Relaxed crystal structures

KTlBi2S4 (P2/m), relaxed in r2SCAN:
{"group": "P2/m", "cell": {"a": 7.139, "b": 4.124, "c": 7.792, "beta": 107.8}, "sites": [["Tl", "1a", 0, 0, 0], ["K", "1e", 0.5, 0.5, 0], ["Bi", "1g", 0.5, 0, 0.5], ["Bi", "1f", 0, 0.5, 0.5], ["S", "2m", 0.2379, 0, 0.7112], ["S", "2n", 0.7363, 0.5, 0.7114]]}

CsTlBi2S4 (P2/m), relaxed in r2SCAN:
{"group": "P2/m", "cell": {"a": 7.179, "b": 4.145, "c": 8.186, "beta": 107.13}, "sites": [["Tl", "1a", 0, 0, 0], ["Cs", "1e", 0.5, 0.5, 0], ["Bi", "1g", 0.5, 0, 0.5], ["Bi", "1f", 0, 0.5, 0.5], ["S", "2m", 0.2294, 0, 0.6964], ["S", "2n", 0.7377, 0.5, 0.7017]]}

RbTlBi2S4 (P2/m), relaxed in r2SCAN:
{"group": "P2/m", "cell": {"a": 7.158, "b": 4.135, "c": 7.958, "beta": 107.44}, "sites": [["Tl", "1a", 0, 0, 0], ["Rb", "1e", 0.5, 0.5, 0], ["Bi", "1g", 0.5, 0, 0.5], ["Bi", "1f", 0, 0.5, 0.5], ["S", "2m", 0.2336, 0, 0.7046], ["S", "2n", 0.7368, 0.5, 0.7067]]}

Tl2BiSbS4 (Pm), relaxed in r2SCAN:
{"group": "Pm", "cell": {"a": 7.211, "b": 4.062, "c": 7.771, "beta": 108.05}, "sites": [["Tl", "1a", 0.003, 0, 0.01], ["Tl", "1b", 0.5141, 0.5, 0.0073], ["Bi", "1a", 0.5035, 0, 0.4879], ["Sb", "1b", -0.0019, 0.5, 0.5197], ["S", "1a", 0.2203, 0, 0.7143], ["S", "1a", 0.7611, 0, 0.3], ["S", "1b", 0.7652, 0.5, 0.7055], ["S", "1b", 0.2888, 0.5, 0.2777]]}

Tl2BiSbS4 (Cm), relaxed in r2SCAN:
{"group": "Cm", "cell": {"a": 14.206, "b": 8.354, "c": 8.707, "beta": 122.2}, "sites": [["Tl", "2a", 0, 0, 0], ["Tl", "2a", 0.4854, 0, 1.0015], ["Tl", "4b", 0.2385, 0.2494, 0.9989], ["Bi", "4b", 0.2427, 0.2513, 0.5125], ["Sb", "2a", 0.4768, 0, 0.5148], ["Sb", "2a", 0.9835, 0, 0.4667], ["S", "2a", 0.2328, 0, 0.7117], ["S", "2a", 0.2683, 0, 0.3038], ["S", "2a", 0.75, 0, 0.7326], ["S", "2a", 0.7641, 0, 0.2909], ["S", "4b", 0.4732, 0.2245, 0.7087], ["S", "4b", 0.4994, 0.2767, 0.2848]]}

RbTlBi2S4 (R-3m), relaxed in r2SCAN:
{"group": "R-3m", "cell": {"a": 4.141, "c": 45.403}, "sites": [["Tl", "3a", 0, 0, 0], ["Rb", "3b", 0, 0, 0.5], ["Bi", "6c", 0, 0, 0.2517], ["S", "6c", 0, 0, 0.3805], ["S", "6c", 0, 0, 0.1159]]}

RbTlBi2S4 (C2), relaxed in r2SCAN:
{"group": "C2", "cell": {"a": 9.122, "b": 9.056, "c": 7.202, "beta": 122.02}, "sites": [["Rb", "2a", 0, 0.635, 0], ["Tl", "2b", 0, 0.3882, 0.5], ["Bi", "2a", 0, 0.1012, 0], ["Bi", "2b", 0, 0.9275, 0.5], ["S", "4c", 0.2016, 0.9214, 0.9681], ["S", "4c", 0.2017, 0.1065, 0.4662]]}
